Relaxed structures from a DFT study of the reaction AlMe2(OiPr) → AlMe(OiPr)* + Me* (dissociative adsorption) on bare β-Si3N4(0001)

They can include metastable forms and reference structures, such as a clean host or a free molecule. Learned potentials proposed many of the starting structures, and made any amorphous part.

A slab (AlC5H31N60OSi45), relaxed in r2SCAN+rVV10 with the first 60 atoms held:
143
Lattice="13.1581 0 0 -6.5791 11.3953 0 0 0 27.5" pbc="T T F"
H 10.907 0.976 6
H 6.859 1.361 6
H 1.971 1.461 6
H 4.328 4.775 6
H 0.28 5.159 6
H 8.55 5.26 6
H -2.251 8.573 6
H 6.859 8.958 6
H 1.971 9.058 6
H 4.546 1.866 6.36
H -0.657 2.727 6.36
H 9.269 3.005 6.359
H -2.033 5.664 6.36
H 5.922 6.525 6.36
H 2.689 6.803 6.359
H 4.546 9.463 6.36
H -0.657 10.323 6.36
H -3.89 10.602 6.359
N 8.772 0 7.197
Si 10.487 0.212 7.197
Si 7.731 1.379 7.197
Si 1.52 2.207 7.197
N -0.203 2.392 7.197
N 4.609 2.426 7.197
N 8.752 2.779 7.197
N 2.193 3.798 7.197
Si 3.908 4.011 7.197
Si 1.152 5.177 7.197
Si 8.099 6.006 7.197
N -1.97 6.225 7.197
N 6.376 6.191 7.197
N 2.173 6.577 7.197
N -4.386 7.597 7.197
Si -2.672 7.809 7.197
Si 7.731 8.975 7.197
Si 1.52 9.804 7.197
N -0.203 9.989 7.197
N 4.609 10.023 7.197
N -4.406 10.375 7.197
N 4.386 0 8.649
N 10.985 1.02 8.649
N 1.97 1.372 8.649
N 6.783 1.406 8.649
Si 5.059 1.591 8.649
Si -1.152 2.42 8.649
Si 9.251 3.586 8.649
N -2.193 3.799 8.649
N 4.406 4.818 8.649
N 0.203 5.205 8.649
N 8.549 5.171 8.649
Si -1.52 5.389 8.649
Si 5.427 6.218 8.649
Si 2.672 7.384 8.649
N 4.386 7.597 8.649
N -2.173 8.617 8.649
N 1.97 8.969 8.649
N 6.782 9.003 8.649
Si 5.059 9.188 8.649
Si -1.152 10.017 8.649
Si -3.908 11.183 8.649
N 8.775 0.008 10.124
Si 10.505 0.195 10.096
Si 7.75 1.41 10.065
Si 1.497 2.208 10.067
N -0.227 2.364 10.11
N 4.651 2.421 10.109
N 8.75 2.82 10.117
N 2.195 3.803 10.115
Si 3.922 3.983 10.069
Si 1.168 5.202 10.068
Si 8.067 6.008 10.072
N -1.929 6.218 10.111
N 6.342 6.151 10.116
N 2.156 6.618 10.112
N 8.756 7.596 10.123
Si -2.673 7.786 10.068
Si 7.729 9.015 10.122
Si 1.49 9.81 10.064
N -0.228 9.96 10.109
N 4.632 10.01 10.114
N -4.421 10.418 10.109
N 2.048 1.447 11.526
N 6.806 1.354 11.526
N 4.326 4.817 11.548
N 0.245 5.126 11.545
N 8.587 5.23 11.548
N -2.261 8.63 11.527
N 2.012 9.031 11.534
N 4.395 0.002 11.568
N 10.947 1.019 11.575
Si 5.074 1.574 11.623
Si -1.154 2.421 11.627
Si 9.259 3.618 11.635
N -2.183 3.807 11.602
Si -1.49 5.394 11.637
Si 5.411 6.19 11.636
Si 2.654 7.406 11.631
N 4.374 7.57 11.594
N 6.795 8.969 11.595
Si 5.07 9.137 11.58
Si -1.185 9.998 11.625
Si -3.901 11.187 11.637
Si 1.303 9.974 12.749
Si 7.928 1.467 12.774
Si 1.365 2.346 12.776
Si 3.886 3.758 12.79
Si 1.389 5.257 12.787
Si 7.923 6.2 12.778
Si -2.729 7.576 12.768
Si 10.466 0.151 12.95
N -0.216 2.406 13.031
N 4.661 2.382 13.047
N 8.804 2.787 13.039
N -1.912 6.219 13.035
N 6.336 6.176 13.045
Si 7.805 9.131 13.04
N -0.269 9.963 13.037
N 4.499 9.97 12.965
N -4.42 10.467 13.026
N 2.185 6.623 13.051
N 8.726 0.005 13.216
N -4.373 7.608 13.233
N 2.211 3.794 13.265
O 11.095 0.42 14.531
H 5.991 8.358 14.614
C 6.816 9.089 14.659
Al 4.729 9.942 14.749
H 10.987 2.456 14.769
H 6.631 10.162 14.89
C 11.01 1.595 15.437
H 7.443 8.758 15.488
H 8.865 1.467 15.638
H -0.011 1.618 15.605
H 3.766 8.085 16.147
C 9.752 1.507 16.266
C -0.883 1.585 16.257
C 3.826 9.17 16.263
H 2.802 9.545 16.342
H 9.77 0.633 16.921
H 12.32 0.694 16.892
H 9.679 2.4 16.889
H -0.86 2.457 16.911
H 4.324 9.372 17.215

A slab (AlC5H31N60OSi45), relaxed in r2SCAN+rVV10 with the first 60 atoms held:
143
Lattice="13.1581 0 0 -6.5791 11.3953 0 0 0 27.5" pbc="T T F"
H 10.907 0.976 6
H 6.859 1.361 6
H 1.971 1.461 6
H 4.328 4.775 6
H 0.28 5.159 6
H 8.55 5.26 6
H -2.251 8.573 6
H 6.859 8.958 6
H 1.971 9.058 6
H 4.546 1.866 6.36
H -0.657 2.727 6.36
H 9.269 3.005 6.359
H -2.033 5.664 6.36
H 5.922 6.525 6.36
H 2.689 6.803 6.359
H 4.546 9.463 6.36
H -0.657 10.323 6.36
H -3.89 10.602 6.359
N 8.772 0 7.197
Si 10.487 0.212 7.197
Si 7.731 1.379 7.197
Si 1.52 2.207 7.197
N -0.203 2.392 7.197
N 4.609 2.426 7.197
N 8.752 2.779 7.197
N 2.193 3.798 7.197
Si 3.908 4.011 7.197
Si 1.152 5.177 7.197
Si 8.099 6.006 7.197
N -1.97 6.225 7.197
N 6.376 6.191 7.197
N 2.173 6.577 7.197
N -4.386 7.597 7.197
Si -2.672 7.809 7.197
Si 7.731 8.975 7.197
Si 1.52 9.804 7.197
N -0.203 9.989 7.197
N 4.609 10.023 7.197
N -4.406 10.375 7.197
N 4.386 0 8.649
N 10.985 1.02 8.649
N 1.97 1.372 8.649
N 6.783 1.406 8.649
Si 5.059 1.591 8.649
Si -1.152 2.42 8.649
Si 9.251 3.586 8.649
N -2.193 3.799 8.649
N 4.406 4.818 8.649
N 0.203 5.205 8.649
N 8.549 5.171 8.649
Si -1.52 5.389 8.649
Si 5.427 6.218 8.649
Si 2.672 7.384 8.649
N 4.386 7.597 8.649
N -2.173 8.617 8.649
N 1.97 8.969 8.649
N 6.782 9.003 8.649
Si 5.059 9.188 8.649
Si -1.152 10.017 8.649
Si -3.908 11.183 8.649
N 8.775 0.008 10.126
Si 10.504 0.198 10.102
Si 7.749 1.409 10.065
Si 1.497 2.208 10.068
N -0.228 2.362 10.109
N 4.651 2.421 10.108
N 8.749 2.82 10.116
N 2.194 3.803 10.115
Si 3.922 3.983 10.069
Si 1.167 5.202 10.069
Si 8.067 6.008 10.071
N -1.929 6.216 10.112
N 6.342 6.153 10.116
N 2.156 6.619 10.113
N 8.758 7.596 10.121
Si -2.671 7.785 10.068
Si 7.732 9.013 10.12
Si 1.491 9.81 10.065
N -0.228 9.958 10.109
N 4.634 10.014 10.109
N -4.419 10.417 10.108
N 6.803 1.346 11.523
N 2.057 1.445 11.522
N 4.326 4.819 11.547
N 0.245 5.127 11.546
N 8.587 5.233 11.547
N -2.261 8.628 11.528
N 2.013 9.032 11.537
N 4.395 -0.001 11.568
N 10.939 1.024 11.589
Si 5.072 1.571 11.621
Si -1.153 2.42 11.629
Si 9.255 3.619 11.634
N -2.185 3.805 11.61
Si -1.492 5.393 11.639
Si 5.411 6.192 11.636
Si 2.655 7.406 11.631
N 4.375 7.575 11.597
N 6.798 8.967 11.591
Si 5.076 9.141 11.568
Si -1.185 9.996 11.625
Si -3.9 11.184 11.637
Si 1.302 9.976 12.749
Si 7.92 1.467 12.775
Si 1.373 2.338 12.776
Si 3.89 3.757 12.79
Si 1.391 5.253 12.787
Si 7.922 6.2 12.778
Si -2.733 7.576 12.769
N 4.52 9.988 12.944
Si 10.468 0.155 12.974
N -0.206 2.395 13.02
N 4.666 2.382 13.045
N 8.779 2.796 13.033
N -1.917 6.218 13.037
N 6.335 6.176 13.046
N 2.188 6.62 13.05
Si 7.8 9.134 13.041
N -0.27 9.961 13.038
N -4.421 10.466 13.026
N 8.722 0.008 13.226
N -4.377 7.609 13.235
N 2.216 3.791 13.264
H 10.8 3.076 14.485
O 11.025 0.357 14.616
H 5.996 8.323 14.591
C 6.795 9.081 14.655
Al 4.668 9.849 14.723
H 6.571 10.149 14.874
C 11.063 2.677 15.461
H 7.421 8.767 15.491
H 9.431 1.281 15.554
H -1.012 2.691 15.568
H 3.461 7.855 15.576
C 10.518 1.29 15.668
C 3.659 8.839 16.015
H 10.617 3.325 16.22
H 2.689 9.296 16.228
H 12.018 0.61 17.049
C 10.929 0.707 17.002
H 4.17 8.685 16.968
H 3.889 11.135 17.198
H 10.626 1.388 17.797

A slab (AlC5H31N60OSi45), relaxed in r2SCAN+rVV10 with the first 60 atoms held:
143
Lattice="13.1581 0 0 -6.5791 11.3953 0 0 0 27.5" pbc="T T F"
H 10.907 0.976 6
H 6.859 1.361 6
H 1.971 1.461 6
H 4.328 4.775 6
H 0.28 5.159 6
H 8.55 5.26 6
H -2.251 8.573 6
H 6.859 8.958 6
H 1.971 9.058 6
H 4.546 1.866 6.36
H -0.657 2.727 6.36
H 9.269 3.005 6.359
H -2.033 5.664 6.36
H 5.922 6.525 6.36
H 2.689 6.803 6.359
H 4.546 9.463 6.36
H -0.657 10.323 6.36
H -3.89 10.602 6.359
N 8.772 0 7.197
Si 10.487 0.212 7.197
Si 7.731 1.379 7.197
Si 1.52 2.207 7.197
N -0.203 2.392 7.197
N 4.609 2.426 7.197
N 8.752 2.779 7.197
N 2.193 3.798 7.197
Si 3.908 4.011 7.197
Si 1.152 5.177 7.197
Si 8.099 6.006 7.197
N -1.97 6.225 7.197
N 6.376 6.191 7.197
N 2.173 6.577 7.197
N -4.386 7.597 7.197
Si -2.672 7.809 7.197
Si 7.731 8.975 7.197
Si 1.52 9.804 7.197
N -0.203 9.989 7.197
N 4.609 10.023 7.197
N -4.406 10.375 7.197
N 4.386 0 8.649
N 10.985 1.02 8.649
N 1.97 1.372 8.649
N 6.783 1.406 8.649
Si 5.059 1.591 8.649
Si -1.152 2.42 8.649
Si 9.251 3.586 8.649
N -2.193 3.799 8.649
N 4.406 4.818 8.649
N 0.203 5.205 8.649
N 8.549 5.171 8.649
Si -1.52 5.389 8.649
Si 5.427 6.218 8.649
Si 2.672 7.384 8.649
N 4.386 7.597 8.649
N -2.173 8.617 8.649
N 1.97 8.969 8.649
N 6.782 9.003 8.649
Si 5.059 9.188 8.649
Si -1.152 10.017 8.649
Si -3.908 11.183 8.649
N 8.776 0.008 10.124
Si 10.506 0.198 10.105
Si 7.75 1.409 10.063
Si 1.496 2.207 10.068
N -0.229 2.36 10.11
N 4.65 2.422 10.107
N 8.75 2.819 10.116
N 2.194 3.802 10.115
Si 3.922 3.984 10.069
Si 1.167 5.202 10.069
Si 8.067 6.008 10.071
N -1.929 6.216 10.112
N 6.343 6.153 10.116
N 2.157 6.617 10.112
N 8.757 7.596 10.122
Si -2.672 7.785 10.068
Si 7.731 9.014 10.121
Si 1.492 9.811 10.064
N -0.227 9.958 10.108
N 4.634 10.014 10.112
N -4.419 10.417 10.108
N 6.803 1.348 11.52
N 2.059 1.445 11.521
N 4.328 4.819 11.547
N 0.246 5.126 11.546
N 8.588 5.231 11.546
N -2.259 8.628 11.526
N 2.013 9.031 11.534
N 4.397 -0.001 11.566
N 10.942 1.02 11.596
Si 5.072 1.572 11.62
Si -1.153 2.418 11.632
Si 9.257 3.618 11.633
N -2.184 3.804 11.608
Si -1.49 5.392 11.639
Si 5.412 6.193 11.636
Si 2.655 7.406 11.63
N 4.375 7.576 11.598
N 6.797 8.971 11.593
Si 5.073 9.143 11.575
Si -1.184 9.996 11.624
Si -3.897 11.184 11.635
Si 1.301 9.974 12.745
Si 7.921 1.465 12.767
Si 1.378 2.34 12.774
Si 3.892 3.759 12.791
Si 1.392 5.255 12.787
Si 7.925 6.2 12.777
Si -2.728 7.576 12.768
Si 10.462 0.158 12.987
N -0.201 2.396 13.02
N 4.665 2.382 13.044
N 8.784 2.793 13.033
N -1.913 6.217 13.037
N 6.337 6.177 13.045
N 2.187 6.623 13.05
Si 7.809 9.133 13.038
N -0.27 9.959 13.037
N 4.507 9.981 12.959
N -4.414 10.465 13.025
N 8.718 0.006 13.212
N -4.372 7.608 13.232
N 2.218 3.793 13.264
O 11.03 0.354 14.624
H 6.002 8.333 14.576
H 10.624 3.085 14.735
C 6.807 9.083 14.65
Al 4.694 9.869 14.738
H 6.596 10.155 14.86
H -0.921 2.68 15.328
H 8.646 1.739 15.494
H 7.426 8.764 15.489
C 11.178 2.637 15.562
C 10.714 1.226 15.803
H 2.721 9.118 16.138
H 8.881 0.12 16.198
C 9.251 1.144 16.177
C 3.807 9.041 16.235
H 4.046 7.975 16.28
H 10.976 3.216 16.466
H 11.319 0.757 16.586
H 9.136 1.568 17.176
H 4.08 9.482 17.197

A slab (AlC5H31N60OSi45), relaxed in r2SCAN+rVV10 with the first 60 atoms held:
143
Lattice="13.1581 0 0 -6.5791 11.3953 0 0 0 27.5" pbc="T T F"
H 10.907 0.976 6
H 6.859 1.361 6
H 1.971 1.461 6
H 4.328 4.775 6
H 0.28 5.159 6
H 8.55 5.26 6
H -2.251 8.573 6
H 6.859 8.958 6
H 1.971 9.058 6
H 4.546 1.866 6.36
H -0.657 2.727 6.36
H 9.268 3.005 6.359
H -2.033 5.664 6.36
H 5.922 6.525 6.36
H 2.69 6.803 6.359
H 4.546 9.463 6.36
H -0.657 10.323 6.36
H -3.89 10.602 6.359
N 8.772 0 7.197
Si 10.487 0.212 7.197
Si 7.731 1.378 7.197
Si 1.52 2.207 7.197
N -0.203 2.392 7.197
N 4.609 2.426 7.197
N 8.752 2.779 7.197
N 2.193 3.798 7.197
Si 3.908 4.011 7.197
Si 1.152 5.177 7.197
Si 8.099 6.006 7.197
N -1.97 6.225 7.197
N 6.376 6.19 7.197
N 2.173 6.577 7.197
N -4.386 7.597 7.197
Si -2.672 7.809 7.197
Si 7.731 8.975 7.197
Si 1.52 9.804 7.197
N -0.203 9.989 7.197
N 4.609 10.023 7.197
N -4.406 10.375 7.197
N 4.386 0 8.649
N 10.985 1.02 8.649
N 1.97 1.372 8.649
N 6.782 1.406 8.649
Si 5.059 1.591 8.649
Si -1.152 2.42 8.649
Si 9.251 3.586 8.649
N -2.193 3.798 8.649
N 4.406 4.818 8.649
N 0.203 5.205 8.649
N 8.549 5.171 8.649
Si -1.52 5.39 8.649
Si 5.427 6.218 8.649
Si 2.672 7.384 8.649
N 4.386 7.597 8.649
N -2.173 8.617 8.649
N 1.97 8.969 8.649
N 6.782 9.003 8.649
Si 5.059 9.188 8.649
Si -1.152 10.017 8.649
Si -3.908 11.183 8.649
Si 10.501 0.184 10.072
Si 7.751 1.389 10.068
Si 1.483 2.208 10.066
N -0.238 2.37 10.117
N 4.646 2.419 10.109
N 8.738 2.818 10.111
N 2.185 3.797 10.124
Si 3.917 3.983 10.065
Si 1.158 5.202 10.096
Si 8.069 6.007 10.069
N -1.934 6.219 10.11
N 6.349 6.155 10.112
N 2.173 6.603 10.115
N 8.767 7.597 10.115
Si -2.662 7.79 10.067
Si 7.747 9.002 10.069
Si 1.486 9.783 10.122
N -0.233 9.955 10.11
N 4.66 10.014 10.116
N -4.423 10.414 10.109
N 2.201 11.381 10.123
N 10.914 1.024 11.548
N 6.814 1.325 11.527
N 2.003 1.419 11.526
N 4.331 4.824 11.535
N 8.596 5.247 11.545
N -2.277 8.647 11.526
N 6.822 8.935 11.549
N 4.38 0.007 11.567
Si 5.092 1.571 11.625
Si -1.184 2.412 11.636
Si 9.232 3.609 11.638
N 10.953 3.803 11.602
N 0.223 5.172 11.575
Si -1.52 5.387 11.627
Si 5.417 6.193 11.631
Si 2.71 7.418 11.583
N 4.414 7.599 11.595
N 1.992 8.996 11.595
Si 5.091 9.188 11.637
Si -1.159 10.022 11.637
Si -3.9 11.204 11.623
Si 3.869 3.738 12.749
Si 7.96 1.446 12.769
Si 1.344 2.333 12.775
Si 7.91 6.171 12.787
Si -2.715 7.606 12.776
Si -5.199 9.084 12.791
Si 3.827 11.36 12.778
N -0.237 2.433 13.039
N 4.666 2.382 13.037
N 8.727 2.833 13.036
Si 1.215 5.189 12.951
N -1.976 6.208 13.031
N 2.275 6.507 12.968
Si 1.347 9.793 13.039
N -0.276 9.933 13.026
N 4.64 9.997 13.045
N -4.394 10.442 13.047
N 6.329 6.177 13.051
N 8.756 0.007 13.233
N 2.212 3.754 13.217
N -4.393 7.615 13.265
O 0.664 5.597 14.53
H 2.921 8.598 14.595
C 1.878 8.951 14.655
H -1.061 4.511 14.765
Al 2.178 6.719 14.754
H 1.035 8.256 14.869
C -0.32 4.948 15.434
H 1.854 9.65 15.491
H 0.817 3.124 15.63
H -1.377 6.805 15.606
H 4.219 6.864 16.23
C 0.368 3.889 16.26
C -0.929 6.056 16.257
C 3.262 6.339 16.298
H 3.481 5.271 16.379
H -0.373 3.403 16.897
H 1.136 4.326 16.902
H -1.707 5.649 16.904
H -0.175 6.524 16.899
H 2.785 6.647 17.233

A slab (AlC5H31N60OSi45), relaxed in r2SCAN+rVV10 with the first 60 atoms held:
143
Lattice="13.1581 0 0 -6.5791 11.3953 0 0 0 27.5" pbc="T T F"
H 10.907 0.976 6
H 6.859 1.361 6
H 1.971 1.461 6
H 4.328 4.775 6
H 0.28 5.159 6
H 8.55 5.26 6
H -2.251 8.573 6
H 6.859 8.958 6
H 1.971 9.058 6
H 4.546 1.866 6.36
H -0.657 2.727 6.36
H 9.269 3.005 6.359
H -2.033 5.664 6.36
H 5.922 6.525 6.36
H 2.689 6.803 6.359
H 4.546 9.463 6.36
H -0.657 10.323 6.36
H -3.89 10.602 6.359
N 8.772 0 7.197
Si 10.487 0.212 7.197
Si 7.731 1.379 7.197
Si 1.52 2.207 7.197
N -0.203 2.392 7.197
N 4.609 2.426 7.197
N 8.752 2.779 7.197
N 2.193 3.798 7.197
Si 3.908 4.011 7.197
Si 1.152 5.177 7.197
Si 8.099 6.006 7.197
N -1.97 6.225 7.197
N 6.376 6.191 7.197
N 2.173 6.577 7.197
N -4.386 7.597 7.197
Si -2.672 7.809 7.197
Si 7.731 8.975 7.197
Si 1.52 9.804 7.197
N -0.203 9.989 7.197
N 4.609 10.023 7.197
N -4.406 10.375 7.197
N 4.386 0 8.649
N 10.985 1.02 8.649
N 1.97 1.372 8.649
N 6.783 1.406 8.649
Si 5.059 1.591 8.649
Si -1.152 2.42 8.649
Si 9.251 3.586 8.649
N -2.193 3.799 8.649
N 4.406 4.818 8.649
N 0.203 5.205 8.649
N 8.549 5.171 8.649
Si -1.52 5.389 8.649
Si 5.427 6.218 8.649
Si 2.672 7.384 8.649
N 4.386 7.597 8.649
N -2.173 8.617 8.649
N 1.97 8.969 8.649
N 6.782 9.003 8.649
Si 5.059 9.188 8.649
Si -1.152 10.017 8.649
Si -3.908 11.183 8.649
N 8.777 0.014 10.116
Si 10.502 0.219 10.129
Si 7.745 1.408 10.075
Si 1.482 2.204 10.073
N -0.239 2.363 10.115
N 4.669 2.417 10.118
N 8.732 2.831 10.12
N 2.2 3.8 10.124
Si 3.929 3.969 10.069
Si 1.168 5.196 10.07
Si 8.071 6.01 10.074
N -1.945 6.206 10.111
N 6.339 6.172 10.114
N 2.182 6.608 10.112
N 8.763 7.593 10.118
Si -2.663 7.783 10.066
Si 7.749 9.017 10.102
Si 1.494 9.82 10.064
N -0.225 9.96 10.102
N 4.612 10.02 10.074
N -4.407 10.418 10.111
N 6.832 1.311 11.548
N 2.047 1.442 11.526
N 0.231 5.132 11.533
N -2.251 8.633 11.519
N 2.01 9.025 11.523
Si 5.077 9.231 11.519
N 10.99 0.929 11.637
Si 5.107 1.562 11.639
Si -1.19 2.382 11.649
N 10.938 3.787 11.598
N 4.359 4.812 11.553
N 8.493 5.232 11.588
Si -1.51 5.364 11.635
Si 5.394 6.196 11.591
Si 2.622 7.413 11.629
N 6.802 8.99 11.556
Si -1.164 9.997 11.627
Si -3.891 11.195 11.644
N -2.175 11.393 11.582
Si 9.217 3.609 11.663
N 4.384 7.605 11.709
Si 8.001 1.405 12.787
Si 1.368 2.341 12.783
Si 3.886 3.748 12.795
Si 1.367 5.231 12.784
Si 7.905 6.27 12.792
Si -2.712 7.581 12.757
Si 1.332 9.968 12.768
N 4.668 2.381 13.047
N -0.203 2.485 13.013
N 8.724 2.811 13.048
N -1.946 6.199 13.025
N 2.173 6.596 13.023
Si 7.803 9.165 12.996
N 4.593 9.832 13.014
N -0.248 9.927 13.03
N -4.431 10.49 13.041
Si 10.616 0.041 13.146
N 6.281 6.416 13.051
N -4.362 7.654 13.205
N 2.211 11.344 13.233
N 2.221 3.792 13.26
Al 5.108 8.114 13.844
O 6.779 8.903 14.332
C 11.06 0.894 14.715
H 10.645 1.902 14.736
H 12.133 0.963 14.86
H 3.012 7.64 15.179
C 4.079 7.588 15.401
H -4.643 9.186 15.408
H 10.614 0.314 15.529
H 4.281 6.564 15.728
C 7.472 8.964 15.651
H 7.824 6.832 15.753
H -6.132 11.047 15.881
H 4.276 8.249 16.25
C 7.386 7.63 16.353
C 6.888 10.116 16.428
H 6.358 7.368 16.597
H 5.824 9.967 16.612
H 7.952 7.691 17.285
H -5.761 10.199 17.39

A slab (AlC5H31N60OSi45), relaxed in r2SCAN+rVV10 with the first 60 atoms held:
143
Lattice="13.1581 0 0 -6.5791 11.3953 0 0 0 27.5" pbc="T T F"
H 10.907 0.976 6
H 6.859 1.361 6
H 1.971 1.461 6
H 4.328 4.775 6
H 0.28 5.159 6
H 8.55 5.26 6
H -2.251 8.573 6
H 6.859 8.958 6
H 1.971 9.058 6
H 4.546 1.866 6.36
H -0.657 2.727 6.36
H 9.269 3.005 6.359
H -2.033 5.664 6.36
H 5.922 6.525 6.36
H 2.689 6.803 6.359
H 4.546 9.463 6.36
H -0.657 10.323 6.36
H -3.89 10.602 6.359
N 8.772 0 7.197
Si 10.487 0.212 7.197
Si 7.731 1.379 7.197
Si 1.52 2.207 7.197
N -0.203 2.392 7.197
N 4.609 2.426 7.197
N 8.752 2.779 7.197
N 2.193 3.798 7.197
Si 3.908 4.011 7.197
Si 1.152 5.177 7.197
Si 8.099 6.006 7.197
N -1.97 6.225 7.197
N 6.376 6.191 7.197
N 2.173 6.577 7.197
N -4.386 7.597 7.197
Si -2.672 7.809 7.197
Si 7.731 8.975 7.197
Si 1.52 9.804 7.197
N -0.203 9.989 7.197
N 4.609 10.023 7.197
N -4.406 10.375 7.197
N 4.386 0 8.649
N 10.985 1.02 8.649
N 1.97 1.372 8.649
N 6.783 1.406 8.649
Si 5.059 1.591 8.649
Si -1.152 2.42 8.649
Si 9.251 3.586 8.649
N -2.193 3.799 8.649
N 4.406 4.818 8.649
N 0.203 5.205 8.649
N 8.549 5.171 8.649
Si -1.52 5.389 8.649
Si 5.427 6.218 8.649
Si 2.672 7.384 8.649
N 4.386 7.597 8.649
N -2.173 8.617 8.649
N 1.97 8.969 8.649
N 6.782 9.003 8.649
Si 5.059 9.188 8.649
Si -1.152 10.017 8.649
Si -3.908 11.183 8.649
N 8.776 0.014 10.117
Si 10.501 0.219 10.129
Si 7.745 1.409 10.075
Si 1.481 2.203 10.073
N -0.24 2.362 10.116
N 4.669 2.418 10.117
N 8.733 2.831 10.12
N 2.2 3.8 10.123
Si 3.928 3.969 10.068
Si 1.168 5.196 10.07
Si 8.072 6.01 10.075
N -1.946 6.206 10.11
N 6.34 6.172 10.113
N 2.183 6.608 10.113
N 8.761 7.594 10.121
Si -2.665 7.784 10.066
Si 7.746 9.018 10.108
Si 1.493 9.821 10.063
N -0.225 9.96 10.101
N 4.612 10.02 10.073
N -4.409 10.418 10.109
N 6.832 1.315 11.549
N 2.047 1.443 11.526
N 0.23 5.132 11.533
N -2.251 8.633 11.518
N 2.006 9.026 11.522
Si 5.076 9.234 11.519
N 10.989 0.927 11.64
Si 5.108 1.562 11.637
N 10.94 3.786 11.598
N 4.359 4.81 11.553
N 8.495 5.232 11.589
Si -1.51 5.365 11.634
Si 5.397 6.191 11.587
Si 2.619 7.415 11.629
N 6.802 8.996 11.569
Si -1.165 9.997 11.626
Si -3.888 11.195 11.638
N -2.173 11.394 11.576
Si -1.19 2.38 11.651
Si 9.219 3.609 11.664
N 4.386 7.6 11.715
Si 7.999 1.407 12.789
Si 1.369 2.343 12.782
Si 3.886 3.747 12.795
Si 1.366 5.236 12.783
Si 7.909 6.27 12.795
Si -2.713 7.584 12.757
Si 1.33 9.968 12.769
N 4.665 2.379 13.047
N -0.203 2.482 13.015
N 8.728 2.811 13.05
N -1.948 6.201 13.022
N 6.284 6.412 13.045
N 2.164 6.605 13.025
Si 7.809 9.169 13.019
N 4.561 9.822 13.007
N -0.25 9.928 13.03
N -4.416 10.486 13.032
Si 10.609 0.035 13.146
N -4.362 7.655 13.213
N 2.205 11.347 13.238
N 2.22 3.796 13.259
Al 5.101 8.083 13.806
O 6.745 8.925 14.32
C 11.081 0.856 14.724
H 10.691 1.873 14.778
H 12.159 0.898 14.857
H 3.464 6.703 15.171
C 4.187 7.483 15.41
H 10.635 0.265 15.531
H -4.305 10.289 15.599
H -5.798 11.226 15.578
C 7.05 9.099 15.767
H -4.412 7.772 15.94
H 3.621 8.297 15.876
H 7.175 6.953 16.032
C -5.31 10.356 16.015
H 4.87 7.088 16.166
H 6.057 9.204 16.207
C 7.723 7.855 16.306
H -5.241 10.501 17.095
H 7.753 7.915 17.395
